Relaxed surfaces of Zr3AlN (Cmcm)

Miller indices refer to the conventional cell with roughly a = 3.4 Å, b = 11.6 Å, c = 9.0 Å. A slab's termination, or an adsorbate's site, needn't be the most stable one. Unless it was free, the lattice is the bulk crystal's, which may come from another functional.

A (130) slab (6 Al, 6 N and 18 Zr atoms), relaxed in r2SCAN:
30
Lattice="7.6707 0 0 0 8.9961 0 0 0 21.2974" pbc="T T F"
Al 2.109 6.747 7.559
Zr 7.514 4.823 7.835
Zr 7.514 8.671 7.835
Zr 5.04 6.747 7.983
N 5.443 0.034 8.18
N 5.443 4.464 8.18
Al 1.07 2.249 8.304
Zr 3.339 0.395 8.508
Zr 3.339 4.103 8.508
Zr 5.881 2.249 8.72
Al 0.03 6.747 9.839
Zr 2.856 6.747 10.298
Zr 5.506 4.961 10.547
Zr 5.506 8.533 10.547
N 3.23 0 10.649
N 3.23 4.498 10.649
Zr 0.954 0.463 10.75
Zr 0.954 4.035 10.75
Zr 3.604 2.249 11
Al 6.43 2.249 11.458
Zr 0.579 6.747 12.577
Zr 3.121 4.893 12.79
Zr 3.121 8.601 12.79
Al 5.39 6.747 12.993
N 1.017 4.532 13.117
N 1.017 8.962 13.117
Zr 1.42 2.249 13.314
Zr 6.617 0.325 13.463
Zr 6.617 4.173 13.463
Al 4.351 2.249 13.739

A (130) slab with CO added as an adsorbate (6 Al, 1 C, 6 N, 1 O and 18 Zr atoms), relaxed in r2SCAN with the first 16 atoms held:
32
Lattice="7.6707 0 0 0 8.9961 0 0 0 21.2974" pbc="T T F"
Al 2.109 6.747 6.309
Zr 7.514 4.823 6.585
Zr 7.514 8.671 6.585
Zr 5.04 6.747 6.733
N 5.443 0.034 6.93
N 5.443 4.464 6.93
Al 1.07 2.249 7.054
Zr 3.339 0.395 7.258
Zr 3.339 4.103 7.258
Zr 5.881 2.249 7.47
Al 0.03 6.747 8.589
Zr 2.856 6.747 9.048
Zr 5.506 4.961 9.297
Zr 5.506 8.533 9.297
N 3.23 0 9.399
N 3.23 4.498 9.399
Zr 0.97 0.475 9.516
Zr 0.966 4.034 9.504
Zr 3.657 2.251 9.738
Al 6.472 2.261 10.164
Zr 0.574 6.739 11.322
Zr 3.117 4.867 11.556
Zr 3.109 8.618 11.553
Al 5.364 6.734 11.713
N 1.013 4.546 11.811
N 1.009 8.955 11.839
Zr 6.571 0.337 12.249
Zr 1.268 2.245 12.227
Zr 6.591 4.198 12.272
Al 4.273 2.225 12.563
C 6.86 2.078 13.376
O 7.418 3.085 13.985

A (130) slab with CO added as an adsorbate (6 Al, 1 C, 6 N, 1 O and 18 Zr atoms), relaxed in r2SCAN with the first 16 atoms held:
32
Lattice="7.6707 0 0 0 8.9961 0 0 0 21.2974" pbc="T T F"
Al 2.109 6.747 6.309
Zr 7.514 4.823 6.585
Zr 7.514 8.671 6.585
Zr 5.04 6.747 6.733
N 5.443 0.034 6.93
N 5.443 4.464 6.93
Al 1.07 2.249 7.054
Zr 3.339 0.395 7.258
Zr 3.339 4.103 7.258
Zr 5.881 2.249 7.47
Al 0.03 6.747 8.589
Zr 2.856 6.747 9.048
Zr 5.506 4.961 9.297
Zr 5.506 8.533 9.297
N 3.23 0 9.399
N 3.23 4.498 9.399
Zr 0.968 0.455 9.498
Zr 0.968 4.043 9.498
Zr 3.662 2.249 9.726
Al 6.483 2.249 10.154
Zr 0.558 6.747 11.308
Zr 3.089 4.899 11.552
Zr 3.089 8.595 11.552
Al 5.352 6.747 11.75
N 0.988 4.56 11.823
N 0.988 8.934 11.823
Zr 1.261 2.249 12.213
Zr 6.613 0.344 12.282
Zr 6.613 4.154 12.282
Al 4.162 2.249 12.557
C 7.138 2.249 13.32
O 5.763 2.249 13.553

A (130) slab with Al2 beyond the crystal's formula (18 Al, 16 N and 48 Zr atoms), relaxed in r2SCAN:
82
Lattice="8.9961 0 0 0 15.3413 0 0 0 26.4451" pbc="T T F"
Al 2.249 10.984 7.918
Al 6.747 2.311 8.916
Al 6.747 10.054 8.853
Zr 4.747 12.197 9.127
Zr 8.747 12.197 9.127
Zr 4.874 4.602 9.179
Zr 8.62 4.602 9.179
Zr 6.747 7.155 9.19
Zr 6.747 14.724 9.237
N 4.502 6.721 9.392
N 8.992 6.721 9.392
N 0.009 14.331 9.428
N 4.489 14.331 9.428
Zr 0.447 8.904 9.72
Zr 4.051 8.904 9.72
Zr 0.397 1.134 9.817
Zr 4.102 1.134 9.817
Al 2.249 3.442 9.769
Zr 2.249 6.332 9.81
Zr 2.249 13.934 9.824
Al 2.249 11.138 10.358
Al 6.747 12.101 11.201
Al 6.747 4.43 11.276
Zr 6.747 9.223 11.597
Zr 6.747 1.53 11.674
Zr 4.88 6.673 11.681
Zr 8.614 6.673 11.681
Zr 4.882 14.299 11.738
Zr 8.612 14.299 11.738
N 0.008 8.893 11.923
N 4.49 8.893 11.923
N 0.017 1.195 11.993
N 4.481 1.195 11.993
Zr 0.397 3.425 12.183
Zr 4.101 3.425 12.183
Zr 2.249 8.486 12.301
Zr 0.312 11.117 12.288
Zr 4.186 11.117 12.288
Zr 2.249 0.76 12.355
Al 2.249 5.625 12.528
Al 2.249 13.237 12.585
Al 6.747 6.746 13.86
Al 6.747 14.357 13.917
Zr 6.747 3.881 14.09
Zr 6.747 11.496 14.144
Zr 4.81 8.866 14.157
Zr 8.684 8.866 14.157
Zr 4.895 1.216 14.263
Zr 8.599 1.216 14.263
N 4.515 3.446 14.452
N 8.979 3.446 14.452
N 4.506 11.09 14.522
N 8.988 11.09 14.522
Zr 0.384 5.684 14.707
Zr 4.114 5.684 14.707
Zr 2.249 3.111 14.771
Zr 2.249 10.76 14.848
Zr 0.382 13.31 14.764
Zr 4.116 13.31 14.764
Al 2.249 0.211 15.169
Al 2.249 7.882 15.244
Al 6.747 8.845 16.087
Zr 4.895 3.508 16.628
Zr 8.6 3.508 16.628
Zr 6.747 6.049 16.621
Zr 6.747 13.651 16.635
Al 6.747 1.199 16.676
Zr 4.945 11.079 16.726
Zr 8.549 11.079 16.726
N 4.507 5.652 17.017
N 8.987 5.652 17.017
N 0.004 13.261 17.053
N 4.494 13.261 17.053
Zr 2.249 5.259 17.208
Zr 0.376 0.039 17.267
Zr 4.122 0.039 17.267
Zr 0.249 7.785 17.318
Zr 4.249 7.785 17.318
Zr 2.249 12.828 17.256
Al 2.249 2.331 17.529
Al 2.249 9.928 17.592
Al 6.747 8.999 18.527

A (130) slab with N2Zr6 beyond the crystal's formula (18 Al, 20 N and 60 Zr atoms), relaxed in r2SCAN:
98
Lattice="8.9961 0 0 0 15.3413 0 0 0 26.3666" pbc="T T F"
Al 6.747 13.192 7.557
Zr 4.861 0.113 7.9
Zr 8.633 0.113 7.9
Zr 6.747 10.306 7.939
Zr 6.747 2.567 7.973
Zr 4.918 7.797 7.988
Zr 8.576 7.797 7.988
N 0.039 2.21 8.104
N 4.459 2.21 8.104
N 0.022 9.869 8.16
N 4.476 9.869 8.16
Al 2.249 6.628 8.361
Al 2.249 14.285 8.425
Zr 0.448 4.316 8.491
Zr 4.05 4.316 8.491
Zr 0.389 12.016 8.487
Zr 4.109 12.016 8.487
Zr 2.249 1.805 8.632
Zr 2.249 9.462 8.653
Al 6.747 0.001 10.004
Zr 6.747 4.829 10.124
Al 6.747 7.704 10.098
Zr 6.747 12.454 10.324
Zr 4.913 2.197 10.435
Zr 8.582 2.197 10.435
Zr 4.889 9.884 10.462
Zr 8.605 9.884 10.462
N 0.014 4.454 10.624
N 4.484 4.454 10.624
N 0.019 12.121 10.659
N 4.479 12.121 10.659
Zr 0.429 6.68 10.838
Zr 4.069 6.68 10.838
Zr 0.432 14.339 10.867
Zr 4.066 14.339 10.867
Zr 2.249 4 10.975
Zr 2.249 11.686 10.97
Al 2.249 1.201 11.363
Al 2.249 8.882 11.4
Al 6.747 2.274 12.635
Al 6.747 9.949 12.646
Zr 4.878 4.49 12.815
Zr 8.616 4.49 12.815
Zr 6.747 14.733 12.818
Zr 6.747 7.066 12.87
Zr 4.866 12.153 12.873
Zr 8.628 12.153 12.873
N 0 6.661 13.183
N 4.498 6.661 13.183
N 0 14.332 13.183
N 4.498 14.332 13.183
Zr 0.368 1.169 13.494
Zr 4.13 1.169 13.494
Zr 2.249 6.256 13.497
Zr 2.249 13.93 13.549
Zr 0.38 8.832 13.551
Zr 4.118 8.832 13.551
Al 2.249 3.373 13.721
Al 2.249 11.048 13.732
Al 6.747 4.439 14.967
Al 6.747 12.121 15.003
Zr 6.747 1.636 15.397
Zr 6.747 9.322 15.392
Zr 4.927 6.641 15.529
Zr 8.567 6.641 15.529
Zr 4.93 14.324 15.5
Zr 8.564 14.324 15.5
N 4.517 1.201 15.707
N 8.977 1.201 15.707
N 4.512 8.868 15.743
N 8.982 8.868 15.743
Zr 0.391 3.438 15.905
Zr 4.107 3.438 15.905
Zr 0.415 11.125 15.932
Zr 4.084 11.125 15.932
Zr 2.249 0.868 16.043
Zr 2.249 8.492 16.242
Al 2.249 5.618 16.269
Al 2.249 13.321 16.363
Zr 6.747 3.86 17.714
Zr 6.747 11.517 17.735
Zr 4.887 1.306 17.88
Zr 8.607 1.306 17.88
Zr 4.946 9.006 17.876
Zr 8.548 9.006 17.876
Al 6.747 14.378 17.942
Al 6.747 6.693 18.006
N 4.52 3.453 18.206
N 8.974 3.453 18.206
N 4.537 11.111 18.263
N 8.958 11.111 18.263
Zr 2.249 3.015 18.428
Zr 0.42 5.524 18.378
Zr 4.078 5.524 18.378
Zr 2.249 10.755 18.394
Zr 0.363 13.209 18.466
Zr 4.135 13.209 18.466
Al 2.249 0.13 18.81

A (130) slab with AlNZr beyond the crystal's formula (20 Al, 20 N and 58 Zr atoms), relaxed in r2SCAN:
98
Lattice="8.9961 0 0 0 15.3413 0 0 0 26.3666" pbc="T T F"
Al 6.747 5.575 7.565
Al 6.747 13.365 7.693
Zr 4.861 0.162 7.903
Zr 8.633 0.162 7.903
Zr 6.747 2.676 7.934
Zr 4.896 7.892 7.902
Zr 8.598 7.892 7.902
N 0.023 2.253 8.133
N 4.475 2.253 8.133
N 0.179 9.857 8.224
N 4.319 9.857 8.224
Al 2.249 6.638 8.371
Zr 0.297 11.981 8.436
Zr 4.201 11.981 8.436
Al 2.249 14.218 8.438
Zr 0.399 4.38 8.479
Zr 4.099 4.38 8.479
Zr 2.249 1.812 8.647
Zr 2.249 9.438 8.746
Al 6.747 0.005 9.993
Al 6.747 7.61 10.026
Zr 6.747 4.758 10.332
Zr 4.896 2.201 10.439
Zr 8.598 2.201 10.439
Zr 4.944 9.848 10.399
Zr 8.55 9.848 10.399
Zr 6.747 12.523 10.398
N 0.025 4.456 10.646
N 4.473 4.456 10.646
N 4.511 12.107 10.602
N 8.983 12.107 10.602
Zr 0.442 6.686 10.867
Zr 4.056 6.686 10.867
Zr 2.249 11.718 10.932
Zr 0.423 14.355 10.864
Zr 4.075 14.355 10.864
Zr 2.249 4.015 10.96
Al 2.249 1.214 11.388
Al 2.249 8.923 11.441
Al 6.747 9.964 12.626
Al 6.747 2.307 12.655
Zr 4.843 4.485 12.85
Zr 8.651 4.485 12.85
Zr 6.747 7.053 12.826
Zr 6.747 14.724 12.822
Zr 4.844 12.153 12.851
Zr 8.65 12.153 12.851
N 0 6.661 13.183
N 4.498 6.661 13.183
N 0 14.332 13.183
N 4.498 14.332 13.183
Zr 0.346 1.168 13.516
Zr 4.152 1.168 13.516
Zr 2.249 6.268 13.541
Zr 0.345 8.837 13.517
Zr 4.153 8.837 13.517
Zr 2.249 13.939 13.544
Al 2.249 3.358 13.741
Al 2.249 11.015 13.711
Al 6.747 4.398 14.926
Al 6.747 12.108 14.978
Zr 6.747 1.604 15.435
Zr 6.747 9.307 15.407
Zr 4.94 6.635 15.5
Zr 8.554 6.635 15.5
Zr 4.921 14.308 15.502
Zr 8.573 14.308 15.502
N 4.523 8.866 15.72
N 8.971 8.866 15.72
N 0.013 1.215 15.765
N 4.485 1.215 15.765
Zr 0.398 11.121 15.928
Zr 4.1 11.121 15.928
Zr 2.249 0.798 15.968
Zr 0.446 3.474 15.968
Zr 4.052 3.474 15.968
Zr 2.249 8.564 16.035
Al 2.249 5.712 16.34
Al 2.249 13.317 16.373
Zr 6.747 3.883 17.62
Zr 6.747 11.51 17.719
Zr 4.795 1.341 17.931
Zr 8.699 1.341 17.931
Zr 4.897 8.942 17.888
Zr 8.597 8.942 17.888
Al 6.747 14.445 17.929
Al 6.747 6.684 17.996
N 4.677 3.465 18.143
N 8.818 3.465 18.143
N 4.521 11.069 18.233
N 8.973 11.069 18.233
Zr 2.249 10.646 18.433
Zr 0.398 5.43 18.465
Zr 4.1 5.43 18.465
Zr 0.363 13.16 18.463
Zr 4.135 13.16 18.463
Al 2.249 15.298 18.674
Al 2.249 7.747 18.801

A (130) slab with Al2 beyond the crystal's formula (10 Al, 8 N and 24 Zr atoms), relaxed in r2SCAN:
42
Lattice="7.6707 0 0 0 8.9961 0 0 0 26.4451" pbc="T T F"
Al 4.334 2.249 7.916
Al 5.3 6.747 8.866
Zr 3.125 4.755 9.109
Zr 3.125 8.739 9.109
Zr 0.577 6.747 9.213
N 0.978 0.002 9.393
N 0.978 4.496 9.393
Zr 6.461 0.45 9.732
Zr 6.461 4.048 9.732
Zr 1.371 2.249 9.763
Al 4.182 2.249 10.356
Al 3.246 6.747 11.181
Zr 6.137 6.747 11.607
Zr 1.019 4.879 11.695
Zr 1.019 8.615 11.695
N 6.462 0.009 11.926
N 6.462 4.489 11.926
Zr 4.223 0.303 12.283
Zr 6.862 2.249 12.315
Zr 4.223 4.196 12.283
Al 2.096 2.249 12.536
Al 0.934 6.747 13.909
Zr 3.838 6.747 14.13
Zr 6.476 4.801 14.162
Zr 6.476 8.694 14.162
N 4.238 4.507 14.519
N 4.238 8.987 14.519
Zr 2.01 0.381 14.75
Zr 4.563 2.249 14.838
Zr 2.01 4.117 14.75
Al 7.454 2.249 15.264
Al 6.517 6.747 16.09
Zr 4.239 4.948 16.714
Zr 1.658 6.747 16.682
Zr 4.239 8.546 16.714
N 2.051 4.501 17.052
N 2.051 8.994 17.052
Zr 2.452 2.249 17.232
Zr 7.575 0.257 17.336
Zr 7.575 4.241 17.336
Al 5.399 2.249 17.579
Al 6.366 6.747 18.529

A (130) slab with N2Zr6 beyond the crystal's formula (8 Al, 10 N and 30 Zr atoms), relaxed in r2SCAN:
48
Lattice="7.6707 0 0 0 8.9961 0 0 0 25.8246" pbc="T T F"
Zr 3.123 4.893 7.708
Zr 0.729 6.747 7.739
Zr 3.123 8.601 7.708
N 1.062 0.066 7.86
N 1.062 4.432 7.86
Al 4.308 2.249 8.087
Zr 6.616 0.441 8.226
Zr 6.616 4.057 8.226
Zr 1.461 2.249 8.394
Al 3.187 6.747 9.798
Zr 6.073 6.747 9.863
Zr 1.022 4.896 10.198
Zr 1.022 8.598 10.198
N 6.446 0.011 10.358
N 6.446 4.487 10.358
Zr 4.226 0.433 10.568
Zr 4.226 4.065 10.568
Zr 6.888 2.249 10.704
Al 2.023 2.249 11.136
Al 0.955 6.747 12.381
Zr 6.408 4.877 12.554
Zr 3.832 6.747 12.59
Zr 6.408 8.617 12.554
N 4.24 0 12.912
N 4.24 4.498 12.912
Zr 4.648 2.249 13.235
Zr 2.071 0.379 13.27
Zr 2.071 4.119 13.27
Al 7.524 2.249 13.443
Al 6.457 6.747 14.688
Zr 1.592 6.747 15.12
Zr 4.254 4.931 15.256
Zr 4.254 8.563 15.256
N 2.033 4.509 15.467
N 2.033 8.985 15.467
Zr 7.458 0.398 15.626
Zr 7.458 4.1 15.626
Zr 2.406 2.249 15.962
Al 5.292 2.249 16.027
Zr 7.018 6.747 17.431
Zr 1.864 4.939 17.598
Zr 1.864 8.555 17.598
Al 4.171 6.747 17.737
N 7.417 4.564 17.964
N 7.417 8.93 17.964
Zr 5.357 0.395 18.117
Zr 0.08 2.249 18.085
Zr 5.357 4.103 18.117
